Relaxed surfaces of ZnTe5Ge4 (P3m1)

Miller indices refer to the conventional cell with roughly a = 4.2 Å, c = 17.6 Å. A slab's termination, or an adsorbate's site, needn't be the most stable one. Unless it was free, the lattice is the bulk crystal's, which may come from another functional.

A (01-14) slab (16 Ge, 20 Te and 4 Zn atoms), relaxed in r2SCAN with the first 14 atoms held:
40
Lattice="4.225 0 0 0 23.3605 0 0 0 25.5738" pbc="T T F"
Te 2.112 4.142 10.713
Ge 0 6.033 10.758
Ge 0 1.691 11.119
Te 2.112 23.188 11.052
Te 0 19.586 12.383
Zn 2.112 21.088 12.74
Te 0 15.131 12.834
Ge 2.112 17.021 12.88
Te 0 10.778 13.204
Ge 2.112 12.669 13.248
Te 0 6.434 13.565
Ge 2.112 8.325 13.61
Te 0 2.119 13.904
Ge 2.112 3.984 13.97
Te 0 10.625 7.288
Ge 2.112 12.438 7.4
Ge 2.112 7.898 7.713
Te 0 6.135 7.808
Te 0 1.738 8.043
Ge 2.112 3.491 7.982
Te 0 20.685 8.225
Ge 2.112 22.468 8.359
Te 2.112 17.049 9.695
Zn 0 18.614 9.788
Ge 0 14.787 10.038
Ge 0 10.418 10.087
Te 2.112 12.853 10.156
Te 2.112 8.571 10.394
Ge 0 19.339 15.228
Te 2.112 21.917 15.252
Zn 0 0.031 15.672
Ge 0 15.05 15.661
Te 2.112 17.541 15.654
Ge 0 10.729 15.973
Te 2.112 13.255 16.013
Ge 0 6.485 16.378
Te 2.112 8.937 16.382
Te 2.112 4.704 16.773
Zn 2.112 2.263 17.672
Te 0 0.948 18.17

A (11-20) slab (20 Ge, 25 Te and 5 Zn atoms), relaxed in r2SCAN:
50
Lattice="7.3179 0 0 0 18.2074 0 0 0 22.71" pbc="T T F"
Te 3.521 2.846 6.978
Te 1.521 17.11 7.08
Te 1.245 6.297 7.2
Te 6.217 9.877 7.192
Te 3.816 13.486 7.168
Ge 5.839 4.154 7.327
Ge 1.05 11.337 7.347
Ge 3.434 7.756 7.354
Ge 5.944 15.05 7.359
Zn 3.492 0.404 7.745
Ge 2.507 15.138 8.947
Ge 2.237 4.326 9.108
Ge 7.205 7.932 9.079
Te 0.126 13.468 9.142
Zn 0.302 18.184 9.131
Te 7.244 2.695 9.198
Te 4.893 6.207 9.164
Te 2.512 9.813 9.215
Ge 4.838 11.549 9.151
Te 5.147 17.17 9.182
Te 3.625 2.578 11.355
Ge 5.937 3.936 11.355
Te 1.256 6.234 11.355
Ge 3.488 7.589 11.355
Te 6.198 9.86 11.355
Ge 1.109 11.218 11.355
Te 3.872 13.375 11.355
Ge 6.099 14.75 11.355
Te 1.383 17.272 11.355
Zn 3.819 18.163 11.355
Te 7.244 2.695 13.512
Te 4.893 6.207 13.546
Te 2.512 9.813 13.495
Te 5.147 17.17 13.528
Ge 2.237 4.326 13.602
Ge 7.205 7.932 13.631
Ge 4.838 11.549 13.559
Te 0.126 13.468 13.568
Zn 0.302 18.184 13.579
Ge 2.507 15.138 13.763
Zn 3.492 0.404 14.965
Ge 5.839 4.154 15.383
Ge 3.434 7.756 15.356
Ge 1.05 11.337 15.363
Ge 5.944 15.05 15.351
Te 1.245 6.297 15.51
Te 6.217 9.877 15.518
Te 3.816 13.486 15.542
Te 1.521 17.11 15.63
Te 3.521 2.846 15.732

A (01-14) slab (16 Ge, 20 Te and 4 Zn atoms), relaxed in r2SCAN with the first 14 atoms held:
40
Lattice="4.225 0 0 0 23.3605 0 0 0 25.3732" pbc="T T F"
Te 0 0.81 11.312
Zn 2.112 2.312 11.67
Te 0 19.716 11.763
Ge 2.112 21.606 11.809
Te 0 15.362 12.133
Ge 2.112 17.254 12.177
Te 0 11.019 12.495
Ge 2.112 12.91 12.54
Te 0 6.704 12.834
Ge 2.112 8.569 12.9
Te 2.112 3.103 14.164
Zn 0 4.604 14.521
Te 2.112 22.009 14.615
Ge 0 0.538 14.661
Te 0 1.971 7.142
Ge 2.112 3.725 7.332
Te 2.112 21.727 8.783
Zn 0 23.253 8.806
Ge 0 19.162 9.086
Te 2.112 17.33 9.317
Ge 0 14.775 9.457
Te 2.112 12.944 9.584
Ge 0 10.464 9.744
Te 2.112 8.665 9.84
Te 2.112 4.392 10.091
Ge 0 6.266 10.111
Ge 0 19.5 15.208
Ge 0 11.108 15.35
Te 2.112 17.654 15.292
Ge 0 15.161 15.533
Te 2.112 13.337 15.569
Te 2.112 9.288 15.716
Zn 2.112 6.876 16.52
Ge 2.112 2.859 17.028
Te 0 5.544 17.035
Te 0 1.123 17.417
Ge 2.112 21.918 17.437
Te 0 20.169 17.894
Ge 2.112 17.422 18.058
Te 0 15.628 18.259

A (01-13) slab (16 Ge, 20 Te and 4 Zn atoms), relaxed in r2SCAN with the first 20 atoms held:
40
Lattice="4.225 0 0 -2.1125 21.2603 0 0 0 25.0515" pbc="T T F"
Te 2.112 4.218 10.264
Te 2.112 8.539 10.506
Ge 0 6.057 10.579
Te 2.112 12.892 10.731
Ge 0 10.407 10.805
Te 2.112 17.256 10.948
Ge 0 14.76 11.028
Te 0 0.471 11.099
Ge 0 19.122 11.247
Zn 2.112 1.911 11.654
Te 0 6.107 13.397
Te 0 10.429 13.64
Ge 2.112 7.946 13.713
Ge 2.112 12.296 13.938
Te 0 14.781 13.864
Te 0 19.145 14.082
Te 2.112 2.36 14.232
Ge 2.112 16.65 14.162
Ge 2.112 21.011 14.381
Zn 0 3.8 14.788
Te 0 2.098 7.072
Ge 2.112 3.821 7.468
Te 0 6.49 7.59
Ge 2.112 8.249 7.725
Te 0 10.872 7.937
Ge 2.112 12.67 7.988
Te 0 15.222 8.159
Ge 2.112 17.044 8.198
Te 0 19.612 8.338
Zn 2.112 21.15 8.47
Ge 0 10.185 16.435
Te 2.112 8.367 16.637
Ge 0 14.38 16.628
Te 2.112 12.557 16.809
Ge 0 18.667 16.849
Ge 2.112 1.743 17.044
Zn 2.112 5.833 17.028
Te 2.112 16.856 17.015
Te 2.112 21.222 17.204
Te 0 4.444 17.404

A (01-12) slab (32 Ge, 40 Te and 8 Zn atoms), relaxed in r2SCAN with the first 32 atoms held:
80
Lattice="8.45 0 0 0 19.6229 0 0 0 27.84" pbc="T T F"
Ge 2.112 12.808 11.441
Ge 6.337 12.808 11.441
Te 0 15.285 11.76
Te 4.225 15.285 11.76
Te 2.112 3.888 12.398
Te 6.337 3.888 12.398
Ge 2.112 17.079 12.353
Ge 6.337 17.079 12.353
Te 0 0.055 12.623
Te 4.225 0.055 12.623
Ge 0 5.652 13.003
Ge 4.225 5.652 13.003
Te 2.112 8.115 13.327
Te 6.337 8.115 13.327
Zn 2.112 1.388 13.402
Zn 6.337 1.388 13.402
Ge 0 9.911 13.92
Ge 4.225 9.911 13.92
Te 2.112 12.376 14.244
Te 6.337 12.376 14.244
Ge 0 14.173 14.836
Ge 4.225 14.173 14.836
Te 2.112 16.649 15.155
Te 6.337 16.649 15.155
Ge 0 18.444 15.748
Ge 4.225 18.444 15.748
Te 0 5.252 15.793
Te 4.225 5.252 15.793
Te 2.112 1.42 16.018
Te 6.337 1.42 16.018
Ge 2.112 7.017 16.398
Ge 6.337 7.017 16.398
Ge 0 7.801 7.392
Te 2.098 9.592 7.625
Te 6.352 9.592 7.625
Ge 0 11.304 8.264
Ge 4.225 11.618 8.369
Te 2.128 13.741 8.508
Te 6.322 13.741 8.508
Te 0 2.313 8.895
Te 4.225 2.301 8.899
Ge 0 15.547 9.031
Ge 4.225 15.526 8.996
Te 2.107 18.021 9.531
Te 6.343 18.021 9.531
Ge 2.121 3.947 9.564
Ge 6.329 3.947 9.564
Te 0 6.751 9.926
Zn 0 19.531 9.94
Zn 4.225 19.516 9.944
Te 4.225 6.639 9.971
Ge 2.213 8.46 10.338
Ge 6.237 8.46 10.338
Te 4.225 10.956 11.024
Te 0 10.969 11.066
Zn 0 2.809 16.874
Zn 4.225 2.826 16.888
Te 4.225 9.577 16.917
Te 0 9.537 16.957
Ge 2.092 11.392 17.367
Ge 6.358 11.392 17.367
Te 0 13.916 17.652
Te 4.225 13.922 17.684
Ge 2.061 15.763 17.83
Ge 6.389 15.763 17.83
Te 0 18.208 18.57
Te 4.225 18.209 18.561
Ge 2.124 0.379 18.685
Ge 6.326 0.379 18.685
Te 2.196 6.952 19.267
Te 6.254 6.952 19.267
Zn 2.077 4.422 19.424
Zn 6.373 4.422 19.424
Te 0 2.93 19.539
Te 4.225 2.992 19.541
Ge 0 8.541 19.577
Ge 4.225 9.352 19.729
Te 2.155 11.242 20.154
Te 6.295 11.242 20.154
Ge 4.225 12.975 20.387
